Relaxed surfaces of VMnFe4Si2 (R-3m)

Miller indices refer to the conventional cell with roughly a = 4.0 Å, c = 19.4 Å. A slab's termination, or an adsorbate's site, needn't be the most stable one. Unless it was free, the lattice is the bulk crystal's, which may come from another functional.

A (11-20) slab (24 Fe, 6 Mn, 12 Si and 6 V atoms, net moment 23.4 μB), relaxed in r2SCAN:
48
Lattice="6.829 0 0 -2.2706 6.4314 0 0 0 24.4045" pbc="T T F"
Mn 2.279 3.216 7.148
Fe 2.309 0.699 7.168
Fe 2.249 5.732 7.168
V 0 0 7.28
Si 4.567 1.645 7.295
Fe -0.013 2.395 7.294
Fe 4.571 4.036 7.294
Si -0.009 4.787 7.295
Si 1.186 1.618 9.227
V -1.135 3.216 9.227
Si 3.373 4.813 9.227
Mn 3.415 0 9.262
Fe 5.715 0.791 9.267
Fe 3.451 2.424 9.255
Fe 1.107 4.007 9.255
Fe -1.157 5.641 9.267
V 0 0 11.225
Fe 2.225 0.786 11.226
Si 4.513 1.6 11.218
Fe -0.019 2.396 11.223
Mn 2.279 3.216 11.213
Fe 4.577 4.035 11.223
Si 0.045 4.831 11.218
Fe 2.334 5.646 11.226
Mn 3.415 0 13.191
Fe 5.712 0.82 13.181
Si 1.181 1.615 13.187
Fe 3.469 2.43 13.178
V -1.135 3.216 13.18
Fe 1.089 4.001 13.178
Si 3.378 4.816 13.187
Fe -1.154 5.612 13.181
Fe 2.243 0.791 15.149
Fe -0.022 2.425 15.137
Mn 2.279 3.216 15.143
Fe 4.58 4.006 15.137
Fe 2.316 5.64 15.149
V 0 0 15.178
Si 4.508 1.597 15.178
Si 0.051 4.834 15.178
Fe 5.706 0.82 17.11
Si 1.126 1.571 17.11
V -1.135 3.216 17.125
Si 3.432 4.86 17.11
Fe -1.148 5.611 17.11
Fe 3.385 2.516 17.237
Fe 1.174 3.915 17.237
Mn 3.415 0 17.257

A (01-18) slab (24 Fe, 6 Mn, 12 Si and 6 V atoms, net moment 27.9 μB), relaxed in r2SCAN:
48
Lattice="3.9378 0 0 0 11.143 0 0 0 24.5219" pbc="T T F"
Fe 1.969 9.685 7.143
Fe 1.969 1.471 7.165
Mn 0 0.01 7.302
Si 0 2.831 7.306
Fe 1.969 4.183 7.265
V 0 5.574 7.33
Fe 1.969 6.96 7.382
Si 0 8.285 7.361
V 1.969 2.78 9.246
Fe 0 1.457 9.341
Fe 0 4.21 9.306
Si 1.969 5.597 9.341
Fe 0 6.924 9.321
Mn 1.969 8.38 9.278
Fe 0 9.764 9.347
Si 1.969 11.139 9.25
Fe 1.969 4.155 11.231
Si 0 8.352 11.25
V 0 0.011 11.257
Fe 1.969 1.381 11.264
Si 0 2.812 11.319
Mn 0 5.578 11.3
Fe 1.969 7.012 11.315
Fe 1.969 9.781 11.305
Fe 0 1.368 13.207
Mn 1.969 2.803 13.222
Si 1.969 5.569 13.203
Fe 0 9.743 13.217
Si 1.969 0.029 13.272
Fe 0 4.226 13.291
Fe 0 7 13.258
V 1.969 8.37 13.265
Mn 0 0.001 15.244
Fe 1.969 1.456 15.201
Si 0 2.784 15.181
Fe 1.969 4.171 15.216
Fe 1.969 6.924 15.181
Fe 1.969 9.76 15.175
V 0 5.601 15.276
Si 0 8.385 15.272
Fe 0 1.421 17.14
Si 1.969 0.095 17.161
V 1.969 2.807 17.192
Si 1.969 5.55 17.216
Mn 1.969 8.371 17.22
Fe 0 4.198 17.257
Fe 0 6.91 17.357
Fe 0 9.838 17.379

A (01-15) slab (40 Fe, 10 Mn, 20 Si and 10 V atoms, net moment 41.1 μB), relaxed in r2SCAN:
80
Lattice="3.9378 0 0 0 17.178 0 0 0 27.3438" pbc="T T F"
V 0 0.139 7.369
Fe 1.969 15.904 7.613
Fe 0 7.227 7.66
Si 1.969 5.777 7.944
Si 0 14.532 7.889
Fe 1.969 13.192 8.039
Fe 0 4.545 8.161
Mn 1.969 3.09 8.428
Mn 0 11.789 8.509
Fe 1.969 10.327 8.698
Fe 0 1.814 8.912
Si 1.969 0.508 9.224
Si 0 9.065 9.288
Fe 1.969 7.688 9.465
Fe 0 16.317 9.513
V 0 6.265 9.785
V 1.969 14.902 9.794
Fe 1.969 4.996 10.223
Fe 0 13.642 10.182
Si 1.969 12.206 10.403
Si 0 3.642 10.47
Fe 1.969 2.304 10.849
Fe 0 10.895 10.827
Mn 1.969 9.516 11.063
Mn 0 0.918 11.152
Fe 0 8.089 11.419
Fe 1.969 16.688 11.406
Si 1.969 6.807 11.773
Si 0 15.409 11.798
Fe 0 5.409 12.104
Fe 1.969 14.005 12.066
V 1.969 4.074 12.408
V 0 12.672 12.364
Fe 1.969 11.336 12.71
Fe 0 2.736 12.755
Si 1.969 1.338 13.012
Si 0 9.925 12.983
Fe 0 0.042 13.395
Fe 1.969 8.63 13.354
Mn 0 7.242 13.672
Mn 1.969 15.831 13.672
Fe 0 14.441 13.949
Fe 1.969 5.854 13.989
Si 1.969 13.146 14.332
Si 0 4.559 14.36
Fe 1.969 3.147 14.634
Fe 0 11.747 14.589
V 1.969 10.41 14.936
V 0 1.812 14.98
Fe 0 9.075 15.24
Fe 1.969 0.478 15.278
Si 0 16.253 15.546
Si 1.969 7.676 15.571
Fe 0 6.395 15.925
Fe 1.969 14.974 15.938
Mn 0 13.566 16.191
Mn 1.969 4.968 16.281
Fe 0 3.589 16.517
Fe 1.969 12.18 16.494
Si 1.969 2.278 16.941
Si 0 10.841 16.874
Fe 1.969 9.488 17.12
Fe 0 0.842 17.162
V 0 8.219 17.559
V 1.969 16.759 17.55
Fe 0 15.345 17.831
Fe 1.969 6.796 17.878
Si 0 5.419 18.056
Si 1.969 13.975 18.119
Fe 0 12.67 18.432
Fe 1.969 4.157 18.645
Mn 0 2.694 18.835
Mn 1.969 11.394 18.916
Fe 0 9.939 19.183
Fe 1.969 1.292 19.305
Si 1.969 8.706 19.4
Si 0 17.13 19.455
Fe 0 7.256 19.684
Fe 1.969 15.757 19.731
V 0 14.345 19.975

A (0001) slab (8 Fe, 2 Mn, 4 Si and 2 V atoms, net moment 8.7 μB), relaxed in r2SCAN with the first 6 atoms held:
16
Lattice="3.9378 0 0 -1.9689 3.4102 0 0 0 26.5677" pbc="T T F"
Fe 0 2.273 11.267
Si 0 0 12.156
Fe 1.969 1.137 12.848
Mn 0 2.273 13.719
Fe 0 0 14.591
Si 1.969 1.137 15.283
Mn 0 0 7.073
Fe 1.969 1.137 8.127
Si 0 2.273 8.852
Fe 0 0 9.739
V 1.969 1.137 10.446
Fe 0 2.273 16.136
V 0 0 16.964
Fe 1.969 1.137 17.765
Si 0 2.273 18.523
Fe 0 0 19.229
